Relaxed structures from a DFT study of an adlayer of atomic Cl on Cu(111)

They can include metastable forms and reference structures, such as a clean host or a free molecule. Learned potentials proposed many of the starting structures, and made any amorphous part.

A slab (Cl8Cu64), relaxed in rev-vdW-DF2 with the first 32 atoms held:
72
Lattice="10.2041 0 0 -5.102 8.837 0 0 0 22.5" pbc="T T F"
Cu 1.276 0.736 6
Cu 3.826 0.736 6
Cu 6.378 0.736 6
Cu 8.929 0.736 6
Cu 0 2.946 6
Cu 2.551 2.946 6
Cu 5.102 2.946 6
Cu 7.653 2.946 6
Cu -1.276 5.155 6
Cu 1.275 5.155 6
Cu 3.826 5.155 6
Cu 6.378 5.155 6
Cu -2.551 7.364 6
Cu 0 7.364 6
Cu 2.551 7.364 6
Cu 5.102 7.364 6
Cu 0 0 8.083
Cu 2.551 0 8.083
Cu 5.102 0 8.083
Cu 7.653 0 8.083
Cu -1.276 2.209 8.083
Cu 1.275 2.209 8.083
Cu 3.826 2.209 8.083
Cu 6.378 2.209 8.083
Cu -2.551 4.418 8.083
Cu 0 4.418 8.083
Cu 2.551 4.418 8.083
Cu 5.102 4.418 8.083
Cu -3.827 6.628 8.083
Cu -1.276 6.628 8.083
Cu 1.276 6.628 8.083
Cu 3.826 6.628 8.083
Cu 5.101 1.48 10.148
Cu 6.374 3.677 10.127
Cu -2.548 5.886 10.14
Cu -3.832 8.105 10.15
Cu -0.021 1.485 10.164
Cu 2.541 1.478 10.161
Cu 7.653 1.467 10.158
Cu -1.257 3.706 10.19
Cu 1.26 3.675 10.17
Cu 3.801 3.697 10.179
Cu -0.019 5.905 10.194
Cu 2.562 5.896 10.192
Cu 5.073 5.89 10.163
Cu -1.264 8.126 10.169
Cu 1.258 8.088 10.184
Cu 3.805 8.095 10.159
Cu 6.404 5.161 12.121
Cu 1.261 0.691 12.211
Cu 8.9 0.732 12.223
Cu 3.805 0.75 12.217
Cu 6.357 0.783 12.194
Cu 7.628 2.922 12.16
Cu 2.567 2.976 12.247
Cu 5.129 2.989 12.185
Cu 1.238 5.153 12.167
Cu 5.107 7.327 12.182
Cu -2.576 7.396 12.155
Cu -0.04 2.946 12.292
Cu -1.284 5.156 12.333
Cu 2.551 7.35 12.258
Cu -0.008 7.388 12.308
Cu 3.816 5.165 12.379
Cl 1.365 2.077 14.016
Cl 4.513 1.952 14.076
Cl -1.627 3.466 14.108
Cl 5.494 5.176 14.121
Cl -1.567 6.871 14.086
Cl 1.411 8.336 14.052
Cl 4.582 8.401 14.079
Cl 2.21 5.209 14.159

A slab (Cl9Cu64), relaxed in rev-vdW-DF2 with the first 32 atoms held:
73
Lattice="10.2041 0 0 -5.102 8.837 0 0 0 22.5" pbc="T T F"
Cu 1.276 0.736 6
Cu 3.826 0.736 6
Cu 6.378 0.736 6
Cu 8.929 0.736 6
Cu 0 2.946 6
Cu 2.551 2.946 6
Cu 5.102 2.946 6
Cu 7.653 2.946 6
Cu -1.276 5.155 6
Cu 1.275 5.155 6
Cu 3.826 5.155 6
Cu 6.378 5.155 6
Cu -2.551 7.364 6
Cu 0 7.364 6
Cu 2.551 7.364 6
Cu 5.102 7.364 6
Cu 0 0 8.083
Cu 2.551 0 8.083
Cu 5.102 0 8.083
Cu 7.653 0 8.083
Cu -1.276 2.209 8.083
Cu 1.275 2.209 8.083
Cu 3.826 2.209 8.083
Cu 6.378 2.209 8.083
Cu -2.551 4.418 8.083
Cu 0 4.418 8.083
Cu 2.551 4.418 8.083
Cu 5.102 4.418 8.083
Cu -3.827 6.628 8.083
Cu -1.276 6.628 8.083
Cu 1.276 6.628 8.083
Cu 3.826 6.628 8.083
Cu 0.023 1.483 10.149
Cu 5.071 1.485 10.136
Cu 7.647 1.482 10.098
Cu 1.26 8.095 10.104
Cu 3.838 8.093 10.104
Cu 2.536 1.492 10.239
Cu -1.262 3.703 10.156
Cu 1.291 3.685 10.228
Cu 3.799 3.689 10.226
Cu 6.362 3.708 10.151
Cu -2.553 5.899 10.219
Cu -0.003 5.873 10.186
Cu 2.55 5.867 10.169
Cu 5.102 5.878 10.194
Cu -3.81 8.107 10.194
Cu -1.302 8.102 10.174
Cu 6.385 0.74 12.096
Cu 8.889 0.74 12.088
Cu 7.648 2.904 12.113
Cu 2.539 7.412 12.094
Cu 3.875 0.741 12.238
Cu -0.035 2.921 12.217
Cu 5.129 2.917 12.189
Cu 0.039 7.4 12.159
Cu 5.045 7.401 12.18
Cu 1.207 0.745 12.322
Cu -1.263 5.127 12.335
Cu 6.366 5.118 12.327
Cu 1.288 5.203 12.306
Cu 3.811 5.198 12.329
Cu 2.561 2.936 12.44
Cu -2.546 7.393 12.37
Cl 2.638 0.825 14.119
Cl 9.56 0.821 14.143
Cl 4.291 3.744 14.098
Cl 0.942 3.751 14.085
Cl 7.718 3.869 14.08
Cl 2.629 6.563 14.101
Cl -0.849 6.692 14.068
Cl 6.06 6.695 14.052
Cl 5.986 0.807 14.206

A slab (Cl9Cu64), relaxed in rev-vdW-DF2 with the first 32 atoms held:
73
Lattice="10.2041 0 0 -5.102 8.837 0 0 0 22.5" pbc="T T F"
Cu 1.276 0.736 6
Cu 3.826 0.736 6
Cu 6.378 0.736 6
Cu 8.929 0.736 6
Cu 0 2.946 6
Cu 2.551 2.946 6
Cu 5.102 2.946 6
Cu 7.653 2.946 6
Cu -1.276 5.155 6
Cu 1.275 5.155 6
Cu 3.826 5.155 6
Cu 6.378 5.155 6
Cu -2.551 7.364 6
Cu 0 7.364 6
Cu 2.551 7.364 6
Cu 5.102 7.364 6
Cu 0 0 8.083
Cu 2.551 0 8.083
Cu 5.102 0 8.083
Cu 7.653 0 8.083
Cu -1.276 2.209 8.083
Cu 1.275 2.209 8.083
Cu 3.826 2.209 8.083
Cu 6.378 2.209 8.083
Cu -2.551 4.418 8.083
Cu 0 4.418 8.083
Cu 2.551 4.418 8.083
Cu 5.102 4.418 8.083
Cu -3.827 6.628 8.083
Cu -1.276 6.628 8.083
Cu 1.276 6.628 8.083
Cu 3.826 6.628 8.083
Cu 0.02 1.48 10.147
Cu 5.069 1.483 10.136
Cu 7.645 1.479 10.097
Cu 6.36 3.705 10.15
Cu 1.257 8.093 10.105
Cu 3.835 8.091 10.104
Cu 2.534 1.491 10.238
Cu -1.264 3.701 10.154
Cu 1.289 3.684 10.227
Cu 3.797 3.689 10.225
Cu -2.555 5.899 10.218
Cu -0.004 5.872 10.187
Cu 2.548 5.866 10.171
Cu 5.099 5.876 10.194
Cu -3.812 8.105 10.192
Cu -1.304 8.1 10.174
Cu 6.38 0.738 12.097
Cu 8.883 0.737 12.087
Cu 7.643 2.901 12.11
Cu 2.534 7.41 12.098
Cu 3.869 0.739 12.239
Cu -0.041 2.918 12.211
Cu 5.124 2.915 12.188
Cu 0.031 7.397 12.163
Cu 5.04 7.399 12.178
Cu 1.201 0.742 12.317
Cu -1.271 5.12 12.331
Cu 6.362 5.114 12.321
Cu 1.28 5.199 12.311
Cu 3.807 5.196 12.333
Cu 2.553 2.934 12.431
Cu -2.554 7.391 12.373
Cl 2.619 0.794 14.118
Cl 9.536 0.798 14.147
Cl 0.927 3.727 14.085
Cl 4.269 3.719 14.097
Cl 7.699 3.848 14.083
Cl 2.608 6.54 14.1
Cl -0.864 6.67 14.067
Cl 6.039 6.674 14.052
Cl 5.965 0.773 14.205

A slab (Cl9Cu64), relaxed in rev-vdW-DF2 with the first 32 atoms held:
73
Lattice="10.2041 0 0 -5.102 8.837 0 0 0 22.5" pbc="T T F"
Cu 1.276 0.736 6
Cu 3.826 0.736 6
Cu 6.378 0.736 6
Cu 8.929 0.736 6
Cu 0 2.946 6
Cu 2.551 2.946 6
Cu 5.102 2.946 6
Cu 7.653 2.946 6
Cu -1.276 5.155 6
Cu 1.275 5.155 6
Cu 3.826 5.155 6
Cu 6.378 5.155 6
Cu -2.551 7.364 6
Cu 0 7.364 6
Cu 2.551 7.364 6
Cu 5.102 7.364 6
Cu 0 0 8.083
Cu 2.551 0 8.083
Cu 5.102 0 8.083
Cu 7.653 0 8.083
Cu -1.276 2.209 8.083
Cu 1.275 2.209 8.083
Cu 3.826 2.209 8.083
Cu 6.378 2.209 8.083
Cu -2.551 4.418 8.083
Cu 0 4.418 8.083
Cu 2.551 4.418 8.083
Cu 5.102 4.418 8.083
Cu -3.827 6.628 8.083
Cu -1.276 6.628 8.083
Cu 1.276 6.628 8.083
Cu 3.826 6.628 8.083
Cu 0.022 1.48 10.135
Cu 5.068 1.481 10.145
Cu 7.649 1.478 10.095
Cu -1.265 3.702 10.147
Cu 1.256 8.088 10.105
Cu 3.834 8.091 10.104
Cu 2.549 1.488 10.24
Cu 1.293 3.684 10.223
Cu 3.8 3.685 10.228
Cu 6.358 3.703 10.154
Cu -2.556 5.898 10.218
Cu -0.004 5.873 10.19
Cu 2.546 5.863 10.171
Cu 5.098 5.872 10.191
Cu -3.811 8.1 10.179
Cu -1.302 8.102 10.19
Cu 6.402 0.735 12.085
Cu 8.902 0.735 12.089
Cu 7.65 2.898 12.105
Cu 2.546 7.405 12.098
Cu -0.038 2.912 12.193
Cu 5.129 2.915 12.202
Cu 0.041 7.392 12.178
Cu 5.048 7.396 12.165
Cu 1.207 0.738 12.259
Cu 3.883 0.738 12.298
Cu -1.277 5.109 12.32
Cu 6.358 5.117 12.327
Cu 1.279 5.19 12.324
Cu 3.806 5.194 12.319
Cu 2.538 2.928 12.434
Cu -2.57 7.389 12.374
Cl 2.498 0.786 14.116
Cl 0.837 3.723 14.094
Cl 4.178 3.715 14.088
Cl 7.6 3.841 14.08
Cl 2.498 6.537 14.101
Cl -0.95 6.664 14.051
Cl 5.953 6.664 14.066
Cl 5.79 0.771 14.154
Cl 9.379 0.786 14.186

A slab (Cl10Cu64), relaxed in rev-vdW-DF2 with the first 32 atoms held:
74
Lattice="10.2041 0 0 -5.102 8.837 0 0 0 22.5" pbc="T T F"
Cu 1.276 0.736 6
Cu 3.826 0.736 6
Cu 6.378 0.736 6
Cu 8.929 0.736 6
Cu 0 2.946 6
Cu 2.551 2.946 6
Cu 5.102 2.946 6
Cu 7.653 2.946 6
Cu -1.276 5.155 6
Cu 1.275 5.155 6
Cu 3.826 5.155 6
Cu 6.378 5.155 6
Cu -2.551 7.364 6
Cu 0 7.364 6
Cu 2.551 7.364 6
Cu 5.102 7.364 6
Cu 0 0 8.083
Cu 2.551 0 8.083
Cu 5.102 0 8.083
Cu 7.653 0 8.083
Cu -1.276 2.209 8.083
Cu 1.275 2.209 8.083
Cu 3.826 2.209 8.083
Cu 6.378 2.209 8.083
Cu -2.551 4.418 8.083
Cu 0 4.418 8.083
Cu 2.551 4.418 8.083
Cu 5.102 4.418 8.083
Cu -3.827 6.628 8.083
Cu -1.276 6.628 8.083
Cu 1.276 6.628 8.083
Cu 3.826 6.628 8.083
Cu 7.658 1.462 10.129
Cu 1.257 3.702 10.144
Cu 6.356 3.681 10.143
Cu 5.089 5.918 10.134
Cu -1.273 8.092 10.145
Cu 0.007 1.466 10.186
Cu 2.521 1.465 10.164
Cu 5.091 1.502 10.161
Cu -1.28 3.711 10.177
Cu 3.837 3.674 10.161
Cu -2.538 5.887 10.177
Cu -0.025 5.888 10.213
Cu 2.542 5.894 10.155
Cu -3.838 8.125 10.19
Cu 1.262 8.104 10.161
Cu 3.817 8.105 10.185
Cu 3.815 0.793 12.147
Cu 2.581 2.929 12.137
Cu 7.577 2.975 12.138
Cu 6.356 5.095 12.145
Cu 6.371 0.736 12.162
Cu 8.922 0.735 12.233
Cu 0.012 2.966 12.191
Cu 1.259 5.143 12.24
Cu 3.815 5.171 12.164
Cu -2.537 7.385 12.191
Cu -0.032 7.371 12.249
Cu 2.542 7.371 12.237
Cu 5.084 7.387 12.243
Cu 1.28 0.755 12.442
Cu 5.074 2.944 12.416
Cu -1.316 5.141 12.432
Cl 8.789 2.351 13.893
Cl 6.417 6.461 13.894
Cl 1.453 3.542 13.95
Cl 1.278 6.631 14.028
Cl -1.319 8.334 13.953
Cl 3.785 8.1 14.069
Cl 5.902 1.609 14.165
Cl 4.34 4.326 14.167
Cl 1.204 0.705 14.716
Cl -1.249 5.186 14.699

A slab (Cl10Cu64), relaxed in rev-vdW-DF2 with the first 32 atoms held:
74
Lattice="10.2041 0 0 -5.102 8.837 0 0 0 22.5" pbc="T T F"
Cu 1.276 0.736 6
Cu 3.826 0.736 6
Cu 6.378 0.736 6
Cu 8.929 0.736 6
Cu 0 2.946 6
Cu 2.551 2.946 6
Cu 5.102 2.946 6
Cu 7.653 2.946 6
Cu -1.276 5.155 6
Cu 1.275 5.155 6
Cu 3.826 5.155 6
Cu 6.378 5.155 6
Cu -2.551 7.364 6
Cu 0 7.364 6
Cu 2.551 7.364 6
Cu 5.102 7.364 6
Cu 0 0 8.083
Cu 2.551 0 8.083
Cu 5.102 0 8.083
Cu 7.653 0 8.083
Cu -1.276 2.209 8.083
Cu 1.275 2.209 8.083
Cu 3.826 2.209 8.083
Cu 6.378 2.209 8.083
Cu -2.551 4.418 8.083
Cu 0 4.418 8.083
Cu 2.551 4.418 8.083
Cu 5.102 4.418 8.083
Cu -3.827 6.628 8.083
Cu -1.276 6.628 8.083
Cu 1.276 6.628 8.083
Cu 3.826 6.628 8.083
Cu 6.374 3.689 10.138
Cu -2.564 5.899 10.129
Cu 5.111 5.903 10.143
Cu -3.836 8.1 10.148
Cu -0.015 1.501 10.154
Cu 2.56 1.5 10.158
Cu 5.116 1.466 10.186
Cu 7.625 1.467 10.179
Cu -1.276 3.677 10.161
Cu 1.272 3.682 10.221
Cu 3.821 3.674 10.16
Cu 0.003 5.881 10.183
Cu 2.536 5.878 10.169
Cu -1.279 8.098 10.161
Cu 1.266 8.116 10.184
Cu 3.828 8.094 10.167
Cu 1.268 0.704 12.13
Cu 3.91 5.194 12.145
Cu 3.818 0.736 12.194
Cu 8.927 0.732 12.18
Cu 5.116 2.969 12.196
Cu 7.63 2.955 12.196
Cu -1.397 5.199 12.156
Cu 2.584 7.347 12.188
Cu -2.567 7.389 12.17
Cu -0.048 7.353 12.222
Cu 5.105 7.384 12.224
Cu -0.033 2.936 12.343
Cu 2.575 2.942 12.345
Cu 1.267 5.175 12.348
Cu 6.375 0.71 12.396
Cl 6.395 4.678 13.247
Cl -0.37 4.581 14.049
Cl 4.74 1.647 14.07
Cl 1.301 1.75 14.069
Cl 8.084 1.651 14.075
Cl 2.969 4.579 14.066
Cl 1.312 7.564 14.053
Cl -2.115 7.494 14.348
Cl 4.759 7.477 14.452
Cu 6.416 6.397 15.479
Cl 6.914 5.073 17.016

A slab (Cl10Cu64), relaxed in rev-vdW-DF2 with the first 32 atoms held:
74
Lattice="10.2041 0 0 -5.102 8.837 0 0 0 22.5" pbc="T T F"
Cu 1.276 0.736 6
Cu 3.826 0.736 6
Cu 6.378 0.736 6
Cu 8.929 0.736 6
Cu 0 2.946 6
Cu 2.551 2.946 6
Cu 5.102 2.946 6
Cu 7.653 2.946 6
Cu -1.276 5.155 6
Cu 1.275 5.155 6
Cu 3.826 5.155 6
Cu 6.378 5.155 6
Cu -2.551 7.364 6
Cu 0 7.364 6
Cu 2.551 7.364 6
Cu 5.102 7.364 6
Cu 0 0 8.083
Cu 2.551 0 8.083
Cu 5.102 0 8.083
Cu 7.653 0 8.083
Cu -1.276 2.209 8.083
Cu 1.275 2.209 8.083
Cu 3.826 2.209 8.083
Cu 6.378 2.209 8.083
Cu -2.551 4.418 8.083
Cu 0 4.418 8.083
Cu 2.551 4.418 8.083
Cu 5.102 4.418 8.083
Cu -3.827 6.628 8.083
Cu -1.276 6.628 8.083
Cu 1.276 6.628 8.083
Cu 3.826 6.628 8.083
Cu -0.006 1.456 10.132
Cu 5.096 1.456 10.132
Cu -1.291 3.694 10.13
Cu 1.28 3.695 10.135
Cu 3.811 3.694 10.13
Cu 6.382 3.695 10.135
Cu 2.545 1.478 10.158
Cu 7.647 1.478 10.158
Cu -2.558 5.924 10.194
Cu -0.006 5.897 10.163
Cu 2.544 5.924 10.194
Cu 5.096 5.897 10.163
Cu -3.814 8.089 10.193
Cu -1.3 8.091 10.197
Cu 1.288 8.09 10.193
Cu 3.802 8.091 10.197
Cu -0.008 2.948 12.112
Cu 5.094 2.948 12.112
Cu 1.284 0.777 12.203
Cu 3.799 0.778 12.207
Cu 6.387 0.777 12.203
Cu 8.901 0.778 12.207
Cu 2.543 2.947 12.223
Cu 7.645 2.947 12.223
Cu -1.277 5.135 12.206
Cu 1.263 5.137 12.21
Cu 3.824 5.134 12.206
Cu 6.365 5.136 12.21
Cu -0.006 7.344 12.219
Cu 5.096 7.343 12.219
Cu -2.557 7.369 12.424
Cu 2.545 7.369 12.424
Cl -0.008 0.058 13.944
Cl 5.093 0.061 13.944
Cl 2.554 4.377 14.041
Cl 7.658 4.377 14.041
Cl -0.004 5.825 14.011
Cl 5.098 5.822 14.011
Cl 2.536 1.534 14.096
Cl 7.639 1.534 14.096
Cl -2.558 7.371 14.707
Cl 2.544 7.371 14.707

A slab (Cl11Cu64), relaxed in rev-vdW-DF2 with the first 32 atoms held:
75
Lattice="10.2041 0 0 -5.102 8.837 0 0 0 22.5" pbc="T T F"
Cu 1.276 0.736 6
Cu 3.826 0.736 6
Cu 6.378 0.736 6
Cu 8.929 0.736 6
Cu 0 2.946 6
Cu 2.551 2.946 6
Cu 5.102 2.946 6
Cu 7.653 2.946 6
Cu -1.276 5.155 6
Cu 1.275 5.155 6
Cu 3.826 5.155 6
Cu 6.378 5.155 6
Cu -2.551 7.364 6
Cu 0 7.364 6
Cu 2.551 7.364 6
Cu 5.102 7.364 6
Cu 0 0 8.083
Cu 2.551 0 8.083
Cu 5.102 0 8.083
Cu 7.653 0 8.083
Cu -1.276 2.209 8.083
Cu 1.275 2.209 8.083
Cu 3.826 2.209 8.083
Cu 6.378 2.209 8.083
Cu -2.551 4.418 8.083
Cu 0 4.418 8.083
Cu 2.551 4.418 8.083
Cu 5.102 4.418 8.083
Cu -3.827 6.628 8.083
Cu -1.276 6.628 8.083
Cu 1.276 6.628 8.083
Cu 3.826 6.628 8.083
Cu 6.369 3.687 10.077
Cu 5.113 1.444 10.161
Cu 7.628 1.444 10.159
Cu 0 1.473 10.169
Cu 2.537 1.472 10.174
Cu -1.263 3.718 10.159
Cu 1.267 3.68 10.167
Cu 3.798 3.716 10.162
Cu -2.521 5.896 10.161
Cu -0.019 5.891 10.193
Cu 2.554 5.889 10.184
Cu 5.058 5.9 10.162
Cu -3.833 8.113 10.174
Cu -1.288 8.107 10.167
Cu 1.266 8.117 10.193
Cu 3.824 8.109 10.167
Cu 5.154 2.986 12.079
Cu 7.585 2.985 12.076
Cu 6.368 5.09 12.078
Cu 3.825 0.758 12.22
Cu 8.907 0.764 12.214
Cu -0.035 2.95 12.214
Cu 2.559 2.952 12.217
Cu 1.269 5.135 12.201
Cu -2.57 7.355 12.22
Cu -0.034 7.384 12.211
Cu 2.565 7.38 12.201
Cu 5.101 7.354 12.217
Cu 1.265 0.743 12.313
Cu 6.369 0.759 12.484
Cu -1.299 5.151 12.484
Cu 3.835 5.15 12.472
Cl 4.132 2.389 13.905
Cl 8.595 2.402 13.915
Cl 6.374 6.273 13.905
Cl 1.273 6.629 13.926
Cl 1.258 3.635 13.975
Cl -1.325 8.129 13.985
Cl 3.858 8.14 13.975
Cl 1.271 0.74 14.549
Cl 6.365 0.719 14.802
Cl -1.268 5.174 14.802
Cl 3.808 5.165 14.785

A slab (Cl11Cu64), relaxed in rev-vdW-DF2 with the first 32 atoms held:
75
Lattice="10.2041 0 0 -5.102 8.837 0 0 0 22.5" pbc="T T F"
Cu 1.276 0.736 6
Cu 3.826 0.736 6
Cu 6.378 0.736 6
Cu 8.929 0.736 6
Cu 0 2.946 6
Cu 2.551 2.946 6
Cu 5.102 2.946 6
Cu 7.653 2.946 6
Cu -1.276 5.155 6
Cu 1.275 5.155 6
Cu 3.826 5.155 6
Cu 6.378 5.155 6
Cu -2.551 7.364 6
Cu 0 7.364 6
Cu 2.551 7.364 6
Cu 5.102 7.364 6
Cu 0 0 8.083
Cu 2.551 0 8.083
Cu 5.102 0 8.083
Cu 7.653 0 8.083
Cu -1.276 2.209 8.083
Cu 1.275 2.209 8.083
Cu 3.826 2.209 8.083
Cu 6.378 2.209 8.083
Cu -2.551 4.418 8.083
Cu 0 4.418 8.083
Cu 2.551 4.418 8.083
Cu 5.102 4.418 8.083
Cu -3.827 6.628 8.083
Cu -1.276 6.628 8.083
Cu 1.276 6.628 8.083
Cu 3.826 6.628 8.083
Cu -1.282 3.687 10.149
Cu 1.268 3.666 10.123
Cu 3.819 3.687 10.149
Cu -0.023 5.905 10.118
Cu 2.561 5.906 10.123
Cu 1.268 8.104 10.149
Cu -0.028 1.464 10.183
Cu 2.566 1.462 10.182
Cu 5.079 1.469 10.183
Cu 7.662 1.468 10.178
Cu 6.369 3.704 10.183
Cu -2.582 5.886 10.184
Cu 5.118 5.884 10.182
Cu -3.834 8.105 10.154
Cu -1.286 8.13 10.184
Cu 3.82 8.129 10.183
Cu 1.264 5.161 12.098
Cu 1.266 0.743 12.194
Cu 6.368 0.702 12.189
Cu -0.008 2.975 12.2
Cu 2.536 2.975 12.196
Cu 5.055 2.973 12.194
Cu 7.678 2.972 12.189
Cu -1.264 5.154 12.194
Cu 3.793 5.153 12.196
Cu -2.563 7.371 12.197
Cu 0.006 7.354 12.194
Cu 2.522 7.356 12.2
Cu 5.092 7.369 12.194
Cu 3.819 0.742 12.418
Cu 8.918 0.742 12.414
Cu 6.369 5.158 12.418
Cl 6.37 2.214 13.89
Cl 1.268 2.258 13.98
Cl -1.227 3.722 14.031
Cl 3.753 3.724 14.035
Cl -1.24 6.607 13.98
Cl 3.78 6.61 13.98
Cl 1.265 8.039 14.031
Cl -3.838 8.107 13.964
Cl 3.823 0.745 14.707
Cl 8.914 0.745 14.704
Cl 6.369 5.154 14.706
